Relaxed structures from a DFT study of these cases:
- the reaction [C4H9O3P]H* + Ru(EtCp)2 → [C4H9O3P]Ru(EtCp)* + EtCpH (Ru(EtCp)2 = bis(ethylcyclopentadienyl)ruthenium) at a full inhibitor layer of butylphosphonic acid (bound by BuPO3H2 + OH* → PC4H10O3* + H2O; 3.4 per nm²), less one molecule per cell, on amorphous SiO2 with 4.1 OH per nm²
- bis(ethylcyclopentadienyl)ruthenium adsorbed on a full inhibitor layer of butylphosphonic acid (bound by BuPO3H2 + OH* → PC4H10O3* + H2O; 3.4 per nm²), less one molecule per cell, on amorphous SiO2 with 4.1 OH per nm²
- the reaction O-H* + Ru(EtCp)2 → O-Ru(EtCp)* + EtCpH (Ru(EtCp)2 = bis(ethylcyclopentadienyl)ruthenium) at a full inhibitor layer of butylphosphonic acid (bound by BuPO3H2 + OH* → PC4H10O3* + H2O; 3.4 per nm²), less one molecule per cell, on amorphous SiO2 with 4.1 OH per nm²
- the reaction [C4H9O3P]H* + Ru(EtCp)2 → [C4H9O3P]Ru(EtCp)* + EtCpH (Ru(EtCp)2 = bis(ethylcyclopentadienyl)ruthenium) at a full inhibitor layer of butylphosphonic acid (bound by BuPO3H2 + OH* → PC4H10O3* + H2O; 3.4 per nm²) on amorphous SiO2 with 4.1 OH per nm²
- bis(ethylcyclopentadienyl)ruthenium adsorbed on a full inhibitor layer of butylphosphonic acid (bound by BuPO3H2 + OH* → PC4H10O3* + H2O; 3.4 per nm²) on amorphous SiO2 with 4.1 OH per nm²
- the reaction O-H* + Ru(EtCp)2 → O-Ru(EtCp)* + EtCpH (Ru(EtCp)2 = bis(ethylcyclopentadienyl)ruthenium) at a full inhibitor layer of butylphosphonic acid (bound by BuPO3H2 + OH* → PC4H10O3* + H2O; 3.4 per nm²) on amorphous SiO2 with 4.1 OH per nm²

They can include metastable forms and reference structures, such as a clean host or a free molecule. Learned potentials proposed many of the starting structures, and made any amorphous part.

A slab (C20H57O70P5Si29), relaxed in r2SCAN+rVV10 with the first 34 atoms held:
181
Lattice="12.0481 0 0 -0.1842 12.0409 0 0 0 30" pbc="T T F"
H 6.495 8.504 6
H 1.397 2.37 6.221
H 5.891 4.253 6.189
H 11.44 11.547 6.236
O 0.269 11.591 6.618
O 0.771 2.226 6.933
O 8.161 3.645 7.092
H 10.633 4.226 7.212
Si 6.606 3.958 7.436
Si 6.571 8.685 7.449
Si 0.771 0.764 7.654
O 7.192 10.182 7.744
H 2.94 4.14 7.884
Si 9.444 3.98 8.027
O 5.941 2.668 8.148
O 7.549 7.546 8.092
O 5.076 8.57 8.086
O 2.237 0.405 8.21
O 6.488 5.182 8.481
O 9.145 0.083 8.704
O 11.695 0.874 8.784
O 9.067 5.368 8.81
O 3.884 10.753 8.875
O 9.703 2.679 8.951
Si 7.654 6.183 8.968
Si 7.948 10.878 9.001
Si 3.326 0.06 9.346
Si 10.2 1.178 9.301
Si 4.285 9.267 9.312
O 8.806 9.659 9.647
O 2.968 8.441 9.835
O 6.863 11.426 10.101
O 5.329 9.28 10.562
O 2.308 11.819 10.685
Si 2.998 4.303 9.331
O 3.02 5.898 9.468
O 4.475 1.161 9.662
Si 5.353 2.52 9.661
O 4.362 3.74 9.988
O 1.779 3.626 10.158
O 7.307 6.467 10.516
Si 2.851 7.027 10.58
O 6.518 2.657 10.798
O 10.313 1.08 10.902
Si 9.191 9.479 11.215
O 1.402 6.81 11.275
O 10.677 10.018 11.447
O 11.711 3.242 11.551
O 4.124 7.043 11.597
Si 1.273 3.324 11.672
O 9.008 7.97 11.747
Si 7.097 11.479 11.713
O 9.036 3.155 11.799
Si 10.445 2.324 11.946
Si 4.979 8.398 11.923
O 7.905 0.871 12.05
Si 7.593 2.443 11.988
Si 7.675 7.068 11.961
Si 1.998 0.318 12.119
O 8.175 10.364 12.1
O 1.982 1.95 12.205
O 0.301 11.871 12.274
O 6.41 7.938 12.531
O 1.62 4.594 12.65
Si 1.109 6.138 12.724
Si 11.456 10.621 12.722
O 5.866 11.302 12.759
O 4.001 9.262 12.882
O 8.029 5.892 12.997
O 11.608 6.23 13.241
O 0.364 9.395 13.17
O 2.711 11.62 13.255
O 10.752 1.749 13.407
O 7.043 2.789 13.498
H 5.757 4.107 13.815
O 1.867 7.163 13.752
Si 3.338 10.292 13.948
O 10.452 11.188 13.864
O 5.298 4.933 14.058
Si 1.109 8.513 14.295
Si 5.901 11.343 14.402
Si 10.296 0.621 14.478
Si 8.503 5.6 14.511
O 9.241 4.185 14.593
H 4.302 7.152 14.643
O 8.736 0.945 14.704
Si 7.428 1.861 14.818
Si 11.229 6.573 14.8
O 6.205 0.808 14.949
O 2.259 9.492 14.873
O 7.102 10.388 14.921
O 4.502 10.767 14.949
O 9.615 6.744 14.975
O -0.079 7.96 15.266
H 9.656 3.952 15.485
P 5.635 5.44 15.521
O 7.2 5.785 15.489
C 4.712 6.978 15.64
O 11.859 5.382 15.691
O 11.167 0.914 15.8
H 5.413 7.79 15.851
H 8.679 8.104 15.89
O 7.49 2.795 16.134
H 2.691 7.386 16.259
O 7.912 8.501 16.339
P 7.848 10.083 16.305
O 9.158 10.747 16.379
H 0.963 10.971 16.47
O 5.307 4.492 16.602
C 3.574 6.907 16.682
H 11.352 10.375 16.684
O 10.358 3.769 16.891
H 3.302 5.864 16.862
P 11.561 4.635 17.077
P 11.75 0.595 17.232
C 0.106 10.95 17.151
H 5.308 2.964 17.437
H 5.766 9.84 17.371
O 0.84 1.521 17.516
H 0.809 2.837 17.478
O 0.814 3.937 17.46
H 6.38 11.494 17.483
C 6.657 10.44 17.579
P 7.325 2.442 17.685
H 3.997 8.669 17.837
O 5.781 2.208 17.864
H 7.482 4.785 17.943
H 10.347 6.445 18.01
H 0.037 6.741 18.021
C 3.897 7.59 18.007
H 9.655 0.893 18.062
O 8.09 1.232 18.066
H 6.04 7.211 18.097
C 11.319 5.987 18.235
O 10.619 0.705 18.281
H 0.71 9.256 18.3
H 2.574 10.919 18.441
C 0.509 10.318 18.487
C 7.775 3.934 18.562
H 8.863 3.929 18.627
C 5.141 7.053 18.702
H 3.032 7.47 18.668
H 5.051 5.98 18.881
C 7.182 10.174 18.989
H 7.477 9.123 19.081
C 1.734 10.944 19.146
H 11.705 10.353 19.174
H 8.076 10.779 19.159
H 1.545 12.002 19.345
C 11.394 5.571 19.703
H 5.303 7.55 19.66
H 6.033 4.048 19.829
H 5.206 9.958 19.807
C 7.121 4.026 19.941
H 10.682 4.762 19.9
H 0.338 5.157 19.905
C 6.127 10.505 20.038
H 5.879 11.569 19.965
H 7.443 6.147 20.052
H 2.357 9.181 20.254
H 10.12 7.145 20.428
H 11.825 7.548 20.424
C 2.114 10.232 20.436
H 7.352 3.133 20.531
C 11.117 6.74 20.641
C 7.584 5.269 20.693
H 8.66 5.195 20.877
H 2.982 10.696 20.907
H 1.291 10.259 21.155
C 6.589 10.165 21.448
H 6.821 9.1 21.536
H 7.491 10.722 21.708
H 5.776 5.604 21.838
C 6.847 5.469 22.008
C 11.214 6.348 22.108
H 5.824 10.401 22.189
H 0.166 5.978 22.348
H 10.504 5.554 22.351
H 7.213 6.345 22.545
H 6.97 4.602 22.662
H 11.004 7.194 22.763

A slab (C34H75O70P5RuSi29), relaxed in r2SCAN+rVV10 with the first 34 atoms held:
214
Lattice="12.0481 0 0 -0.1842 12.0409 0 0 0 32.5" pbc="T T F"
H 6.495 8.504 6
H 1.397 2.37 6.221
H 5.891 4.253 6.189
H 11.44 11.547 6.236
O 0.269 11.591 6.618
O 0.771 2.226 6.933
O 8.161 3.645 7.092
H 10.633 4.226 7.212
Si 6.606 3.958 7.436
Si 6.571 8.685 7.449
Si 0.771 0.764 7.654
O 7.192 10.182 7.744
H 2.94 4.14 7.884
Si 9.444 3.98 8.027
O 5.941 2.668 8.148
O 7.549 7.546 8.092
O 5.076 8.57 8.086
O 2.237 0.405 8.21
O 6.488 5.182 8.481
O 9.145 0.083 8.704
O 11.695 0.874 8.784
O 9.067 5.368 8.81
O 3.884 10.753 8.875
O 9.703 2.679 8.951
Si 7.654 6.183 8.968
Si 7.948 10.878 9.001
Si 3.326 0.06 9.347
Si 10.2 1.178 9.301
Si 4.285 9.267 9.312
O 8.806 9.659 9.647
O 2.968 8.441 9.835
O 6.863 11.426 10.101
O 5.329 9.28 10.562
O 2.308 11.819 10.685
Si 2.999 4.307 9.332
O 2.989 5.9 9.487
O 4.471 1.166 9.663
Si 5.354 2.523 9.663
O 4.371 3.753 9.983
O 1.79 3.606 10.153
O 7.288 6.475 10.506
Si 2.832 7.033 10.598
O 6.514 2.649 10.81
O 10.321 1.088 10.902
Si 9.192 9.478 11.216
O 1.393 6.808 11.321
O 11.718 3.265 11.535
O 10.675 10.018 11.469
O 4.118 7.046 11.6
Si 1.284 3.323 11.669
O 9.004 7.965 11.737
Si 7.105 11.485 11.712
O 9.037 3.167 11.78
Si 10.451 2.349 11.925
Si 7.666 7.071 11.947
Si 4.977 8.399 11.921
Si 7.598 2.449 11.997
Si 2.001 0.313 12.122
O 7.913 0.875 12.065
O 8.177 10.365 12.099
O 1.974 1.943 12.207
O 0.309 11.855 12.295
O 6.41 7.944 12.53
O 1.655 4.581 12.651
Si 11.449 10.617 12.75
Si 1.129 6.118 12.777
O 5.873 11.301 12.755
O 4.003 9.275 12.868
O 8.006 5.871 12.96
O 0.332 9.382 13.218
O 2.729 11.632 13.256
O 10.758 1.794 13.394
O 11.655 6.135 13.374
O 7.079 2.813 13.513
H 5.768 4.168 13.803
O 1.891 7.165 13.775
Si 3.352 10.298 13.942
O 10.442 11.225 13.877
O 5.323 5.011 14.011
Si 1.12 8.503 14.325
Si 5.915 11.354 14.394
Si 10.324 0.675 14.476
Si 8.507 5.677 14.479
O 9.268 4.258 14.6
H 4.311 7.234 14.56
O 8.772 1 14.762
Si 7.436 1.89 14.848
O 6.225 0.818 14.932
Si 11.197 6.585 14.89
O 9.576 6.871 14.862
O 2.273 9.501 14.859
O 7.137 10.416 14.922
O 4.523 10.767 14.942
H 9.951 4.186 15.286
O -0.053 7.949 15.307
P 5.642 5.549 15.468
O 7.221 5.829 15.468
C 4.779 7.118 15.54
H 5.509 7.923 15.657
O 11.239 0.971 15.776
O 11.448 5.396 15.95
H 8.632 8.119 15.903
H 11.818 10.461 16.126
O 7.426 2.828 16.155
H 2.828 7.652 16.276
P 7.796 10.092 16.338
H 1.343 11.26 16.298
O 7.873 8.519 16.369
O 9.127 10.73 16.466
O 5.26 4.638 16.56
C 3.698 7.11 16.636
H 3.344 6.094 16.799
C 0.42 11.001 16.822
P 11.807 0.496 17.183
H 5.694 9.882 17.337
H 5.209 3.209 17.399
H 6.299 11.547 17.377
H 10.568 7.559 17.496
P 11.829 5.529 17.574
C 6.569 10.501 17.551
H 9.717 11.678 17.598
P 7.163 2.467 17.71
O 1.1 6.183 17.684
H 1.062 9.147 17.704
O 0.64 1.538 17.761
O 5.599 2.41 17.839
H 2.152 3.562 17.79
H 6.264 7.435 17.935
H 4.147 8.823 17.85
C 4.099 7.733 17.967
C 0.708 10.126 18.047
O 10.583 0.18 18.09
O 7.801 1.206 18.113
O 11.555 4.14 18.093
H 7.309 4.798 18.088
H 9.554 6.229 18.071
C 10.549 6.68 18.154
H 8.843 3.963 18.413
H 2.68 10.855 18.498
C 7.757 3.921 18.564
C 5.401 7.225 18.574
H 11.813 9.939 18.573
H 5.37 6.146 18.731
H 3.271 7.546 18.655
C 2.269 3.576 18.866
H 3.59 5.247 18.9
C 7.02 10.348 19.001
C 1.72 10.728 19.014
H 2.7 1.444 19.239
H 7.315 9.314 19.195
H 7.894 10.982 19.174
H 1.397 11.733 19.302
H 9.856 9.066 19.392
H 5.588 7.7 19.54
C 2.602 2.447 19.633
Ru 0.347 2.757 19.574
C 2.844 4.785 19.558
C 10.817 7.154 19.581
H 11.828 7.573 19.631
H 5.012 10.16 19.75
H 9.68 1.735 19.774
H 2.116 5.577 19.752
H 5.641 11.802 19.756
H 8.792 7.783 19.921
C 9.802 8.189 20.048
H 2.164 8.848 20.007
C 5.907 10.759 19.958
C 7.416 3.871 20.058
H 6.347 3.67 20.19
H 10.812 6.3 20.267
C 1.901 9.877 20.263
C 10.51 2.053 20.386
H 8.754 5.523 20.409
H 7.944 3.032 20.519
H 7.072 5.95 20.514
H 11.692 0.164 20.649
H 10.244 4.256 20.582
C 11.59 1.223 20.841
C 3.334 2.9 20.819
C 10.806 3.372 20.84
C 3.482 4.24 20.797
C 7.789 5.165 20.779
H 0.976 9.841 20.844
H 2.685 10.274 20.911
H 3.576 7.052 21.054
H 5.221 5.247 21.425
C 6.312 10.59 21.414
C 10.008 8.605 21.497
C 0.441 2.03 21.597
H 3.702 2.242 21.599
C -0.027 3.391 21.599
H 11.005 9.026 21.646
H 6.56 9.547 21.634
H 7.192 11.196 21.645
C 4.196 5.104 21.786
H 0.458 5.449 21.765
H 9.278 9.355 21.808
C 3.599 6.496 21.993
H 1.346 1.686 22.073
H 5.511 10.891 22.091
H 9.913 7.745 22.165
C 7.857 4.992 22.29
C 0.508 4.544 22.379
H 2.579 6.453 22.377
H 8.632 4.269 22.556
H 1.564 4.367 22.588
H 4.286 4.579 22.742
H 6.913 4.617 22.69
H 4.202 7.067 22.701
H 8.083 5.934 22.795
H 10.743 4.991 23.491
C 11.793 4.767 23.686
H 0.171 5.6 24.25
H 11.832 3.876 24.315

A slab (C27H65O70P5RuSi29), relaxed in r2SCAN+rVV10 with the first 34 atoms held:
197
Lattice="12.0481 0 0 -0.1842 12.0409 0 0 0 32.5" pbc="T T F"
H 6.495 8.504 6
H 1.397 2.37 6.221
H 5.891 4.253 6.189
H 11.44 11.547 6.236
O 0.269 11.591 6.618
O 0.771 2.226 6.933
O 8.161 3.645 7.092
H 10.633 4.226 7.212
Si 6.606 3.958 7.436
Si 6.571 8.685 7.449
Si 0.771 0.764 7.654
O 7.192 10.182 7.744
H 2.94 4.14 7.884
Si 9.444 3.98 8.027
O 5.941 2.668 8.148
O 7.549 7.546 8.092
O 5.076 8.57 8.086
O 2.237 0.405 8.21
O 6.488 5.182 8.481
O 9.145 0.083 8.704
O 11.695 0.874 8.784
O 9.067 5.368 8.81
O 3.884 10.753 8.875
O 9.703 2.679 8.951
Si 7.654 6.183 8.968
Si 7.948 10.878 9.001
Si 3.326 0.06 9.347
Si 10.2 1.178 9.301
Si 4.285 9.267 9.312
O 8.806 9.659 9.647
O 2.968 8.441 9.835
O 6.863 11.426 10.101
O 5.329 9.28 10.562
O 2.308 11.819 10.685
Si 2.998 4.306 9.331
O 3.007 5.9 9.472
O 4.473 1.163 9.662
Si 5.352 2.522 9.663
O 4.364 3.746 9.985
O 1.78 3.622 10.153
O 7.302 6.475 10.511
Si 2.848 7.029 10.586
O 6.509 2.655 10.809
O 10.31 1.087 10.901
Si 9.199 9.477 11.212
O 1.406 6.812 11.297
O 10.686 10.018 11.437
O 11.711 3.257 11.539
O 4.129 7.041 11.594
Si 1.276 3.326 11.668
O 9.011 7.969 11.746
Si 7.104 11.475 11.715
O 9.023 3.162 11.791
Si 10.439 2.345 11.928
Si 4.982 8.397 11.921
Si 7.583 2.446 12.004
Si 7.676 7.068 11.958
Si 2.003 0.322 12.12
O 7.894 0.872 12.063
O 8.194 10.369 12.098
O 1.985 1.953 12.201
O 0.302 11.885 12.279
O 6.415 7.944 12.531
O 1.637 4.589 12.65
Si 1.123 6.13 12.746
Si 11.457 10.63 12.713
O 5.89 11.259 12.775
O 3.996 9.262 12.871
O 8.021 5.88 12.98
O 0.38 9.413 13.153
O 11.631 6.19 13.289
O 2.72 11.627 13.256
O 10.749 1.773 13.388
O 7.041 2.796 13.515
H 5.703 4.197 13.772
O 1.872 7.167 13.769
O 10.436 11.2 13.846
Si 3.347 10.292 13.941
O 5.284 5.045 14.005
Si 1.11 8.525 14.285
Si 10.298 0.646 14.449
Si 5.915 11.327 14.417
Si 8.497 5.596 14.497
O 9.212 4.18 14.614
O 8.748 0.968 14.73
H 4.305 7.27 14.677
Si 7.418 1.867 14.842
Si 11.224 6.592 14.828
O 6.205 0.797 14.929
O 9.604 6.761 14.926
O 2.265 9.496 14.864
O 7.116 10.394 14.988
O 4.514 10.745 14.952
O -0.1 8.006 15.243
H 9.657 3.943 15.517
P 5.625 5.511 15.483
O 7.192 5.817 15.471
O 11.222 0.91 15.745
C 4.729 7.059 15.661
H 8.762 8.104 15.744
O 11.812 5.486 15.832
H 5.442 7.856 15.886
O 7.413 2.749 16.188
H 1.146 11.212 16.152
O 8.031 8.474 16.276
P 7.867 10.037 16.347
H 2.76 7.567 16.355
O 5.255 4.542 16.529
O 9.143 10.776 16.477
H 11.712 10.334 16.556
C 3.599 6.968 16.712
O 10.331 3.716 16.812
H 3.238 5.94 16.78
C 0.404 11.045 16.938
P 11.778 0.55 17.164
P 11.361 4.739 17.187
H 5.199 3.137 17.343
H 5.862 9.571 17.5
O 0.644 1.62 17.647
H 9.89 6.592 17.638
P 7.108 2.321 17.713
C 6.725 10.214 17.696
H 6.401 11.258 17.724
H 9.643 11.917 17.706
O 5.538 2.33 17.813
O 0.606 4.293 17.817
H 3.121 11.077 17.824
H 4.131 8.564 18.046
O 10.574 0.365 18.137
O 7.678 1.015 18.08
H 7.506 4.623 18.079
H 6.088 6.966 18.149
C 3.97 7.48 18.102
H 1.302 9.462 18.075
C 10.62 6.019 18.224
H 0.191 7.457 18.191
C 1.077 10.526 18.211
H 2.366 0.297 18.592
H 8.828 3.594 18.629
C 7.742 3.713 18.64
C 2.359 11.26 18.592
C 5.18 6.811 18.741
H 3.096 7.343 18.749
H 5.028 5.734 18.829
C 11.625 6.926 18.927
H 10.033 5.479 18.974
H 7.731 8.799 18.987
C 7.409 9.846 19.017
H 0.361 10.578 19.039
H 8.311 10.454 19.134
Ru 0.586 2.863 19.33
H 10.543 8.76 19.289
H 0.268 6.291 19.489
H 5.369 7.218 19.738
C 10.954 7.925 19.869
H 6.098 3.906 20.021
H 3.091 9.759 19.987
C 2.875 10.831 19.958
C 7.188 3.799 20.06
H 5.553 9.551 20.058
H 7.68 5.884 20.224
C 6.503 10.069 20.218
H 3.791 11.362 20.22
H 6.269 11.136 20.285
H 10.093 7.444 20.351
H 0.774 8.834 20.503
H 7.386 2.866 20.599
H 3.338 4.273 20.74
H 2.132 11.035 20.735
H 0.084 0.48 20.839
H 10.272 2.431 20.794
C 7.781 4.975 20.83
H 2.139 5.552 20.808
C 0.277 1.538 20.948
C 11.336 2.581 20.921
C 11.906 8.436 20.943
H 2.508 1.664 21.029
H 8.857 4.814 20.964
C 1.55 2.166 21.054
C 1.366 3.602 21.131
C -0.041 3.847 21.079
H 11.536 4.82 21.111
C 2.451 4.616 21.282
H 7.356 8.51 21.458
H 11.453 9.226 21.546
C 7.145 9.583 21.51
H 0.145 7.625 21.618
H 8.092 10.096 21.694
H 6.051 5.397 22.058
C 7.116 5.184 22.183
H 6.497 9.754 22.371
H 7.562 6.018 22.728
H 7.203 4.291 22.806
C 2.8 4.868 22.751
H 3.591 5.614 22.844
H 3.141 3.949 23.232
H 1.928 5.227 23.3

A slab (C30H66O68P4RuSi29), relaxed in r2SCAN+rVV10 with the first 34 atoms held:
198
Lattice="12.0481 0 0 -0.1842 12.0409 0 0 0 30" pbc="T T F"
H 6.495 8.504 6
H 1.397 2.37 6.221
H 5.891 4.253 6.189
H 11.44 11.547 6.236
O 0.269 11.591 6.618
O 0.771 2.226 6.933
O 8.161 3.645 7.092
H 10.633 4.226 7.212
Si 6.606 3.958 7.436
Si 6.571 8.685 7.449
Si 0.771 0.764 7.654
O 7.192 10.182 7.744
H 2.94 4.14 7.884
Si 9.444 3.98 8.027
O 5.941 2.668 8.148
O 7.549 7.546 8.092
O 5.076 8.57 8.086
O 2.237 0.405 8.21
O 6.488 5.182 8.481
O 9.145 0.083 8.704
O 11.695 0.874 8.784
O 9.067 5.368 8.81
O 3.884 10.753 8.875
O 9.703 2.679 8.951
Si 7.654 6.183 8.968
Si 7.948 10.878 9.001
Si 3.326 0.06 9.346
Si 10.2 1.178 9.301
Si 4.285 9.267 9.312
O 8.806 9.659 9.647
O 2.968 8.441 9.835
O 6.863 11.426 10.101
O 5.329 9.28 10.562
O 2.308 11.819 10.685
Si 3.016 4.3 9.335
O 3.002 5.893 9.497
O 4.467 1.165 9.657
Si 5.365 2.513 9.67
O 4.389 3.75 9.984
O 1.808 3.6 10.16
O 7.308 6.458 10.515
Si 2.855 7.034 10.598
O 6.518 2.6 10.819
O 10.34 1.097 10.898
Si 9.197 9.467 11.211
O 1.414 6.829 11.325
O 11.71 3.295 11.51
O 10.681 10.003 11.475
O 4.137 7.047 11.608
Si 1.276 3.317 11.665
O 9.029 7.953 11.73
Si 7.101 11.484 11.71
O 9.017 3.179 11.762
Si 10.436 2.382 11.89
Si 7.671 7.086 11.948
Si 4.984 8.416 11.931
Si 7.598 2.418 12.021
Si 2.002 0.295 12.134
O 7.973 0.846 12.054
O 8.171 10.343 12.106
O 1.938 1.928 12.214
O 0.314 11.819 12.327
O 6.449 8.016 12.483
O 1.635 4.583 12.654
O 5.863 11.313 12.735
Si 1.125 6.125 12.76
Si 11.433 10.597 12.771
O 3.973 9.267 12.863
O 7.955 5.937 13.032
O 11.641 6.198 13.323
O 0.278 9.351 13.295
O 2.722 11.612 13.273
O 10.742 1.834 13.363
O 7.114 2.724 13.532
O 1.91 7.137 13.798
O 10.378 11.227 13.853
Si 3.362 10.286 13.968
H 7.837 10.08 14.215
H 3.995 6.713 14.283
Si 10.342 0.708 14.429
Si 1.124 8.481 14.366
Si 5.964 11.269 14.397
Si 8.382 5.796 14.581
O 4.904 6.927 14.55
O 8.973 4.328 14.801
O 8.837 1.022 14.886
Si 7.428 1.85 14.88
Si 11.182 6.564 14.856
O 9.592 6.857 14.935
O 2.274 9.481 14.895
O 7.154 10.285 14.863
O 4.549 10.725 14.948
O 6.28 0.723 14.966
O 5.196 4.47 15.213
O -0.006 7.867 15.369
O 7.078 6.216 15.509
O 11.42 0.89 15.63
P 5.526 5.87 15.562
H 9.332 4.058 15.684
O 11.626 5.305 15.787
O 7.371 2.762 16.216
H 2.892 6.267 16.366
H 5.073 3.494 16.517
H 11.149 10.493 16.742
O 10.185 3.693 17.083
H 7.036 8.561 17.087
H 0.783 10.916 17.075
P 11.667 0.741 17.185
P 11.319 4.67 17.216
C 4.91 6.336 17.173
H 3.356 4.834 17.259
C 3.428 5.924 17.26
H 5.041 7.413 17.326
O 5.167 2.961 17.359
H 3.438 9.495 17.443
C 11.801 11.041 17.43
H 4.483 11.983 17.494
O 0.754 1.613 17.59
P 6.663 2.556 17.637
H 0.678 2.996 17.648
H 10.073 2.035 17.697
O 0.587 4.058 17.711
H 7.856 11.06 17.654
O 10.296 1.084 17.868
H 5.493 5.819 17.938
H 9.987 6.496 17.898
H 11.703 6.845 18.047
C 7.199 8.957 18.078
O 6.834 1.218 18.208
H 7.445 4.784 18.156
C 10.942 6.083 18.248
C 3.701 10.051 18.331
C 4.243 11.372 18.349
H 2.639 7.561 18.408
C 7.659 10.275 18.37
H 1.693 6.084 18.467
C 2.71 6.474 18.488
C 7.402 3.82 18.677
H 8.437 3.509 18.839
H 0.005 9.47 18.838
C 11.654 10.491 18.85
H 10.591 10.405 19.092
C 7.006 8.276 19.323
Ru 5.679 10.006 19.259
H 6.666 7.26 19.451
H 1.362 11.468 19.635
C 10.879 5.779 19.744
C 3.571 9.613 19.689
C 4.444 11.743 19.711
H 8.404 0.438 19.808
H 5.67 4.371 19.841
C 3.355 6.079 19.809
C 7.766 10.425 19.791
H 3.456 4.993 19.876
H 10.088 5.048 19.939
H 4.342 6.532 19.929
C 0.322 11.293 19.93
H 0.04 0.24 20.018
H 5.048 0.64 20.038
C 6.658 3.931 20.009
H 3.188 8.665 20.025
H 11.819 5.316 20.061
H 9.71 7.531 20.197
H 6.48 2.926 20.408
H 11.439 7.755 20.358
C 7.36 9.18 20.377
C 8.308 11.632 20.49
H 7.726 5.707 20.607
C 10.627 7.047 20.554
C 4.028 10.66 20.55
H 2.746 6.406 20.656
H 9.383 11.479 20.661
C 7.418 4.751 21.046
H 0.858 9.654 21.243
H 8.343 4.223 21.304
C 0.274 10.578 21.273
H 7.338 8.953 21.433
H 11.295 10.313 21.543
H 6.775 0.182 21.649
C 7.636 11.96 21.816
C 10.53 6.786 22.049
C 3.983 10.653 22.046
H 5.688 5.562 22.067
H 0.678 11.2 22.073
H 8.313 0.763 22.303
C 6.597 5.003 22.302
H 9.695 6.121 22.28
H 4.939 8.732 22.313
H 11.441 6.315 22.427
H 3.178 8.661 22.378
H 3.059 11.147 22.37
H 4.802 11.265 22.431
H 7.662 11.117 22.51
H 10.38 7.714 22.603
C 4.047 9.259 22.659
H 6.294 4.061 22.766
H 7.159 5.575 23.042
H 4.073 9.311 23.748
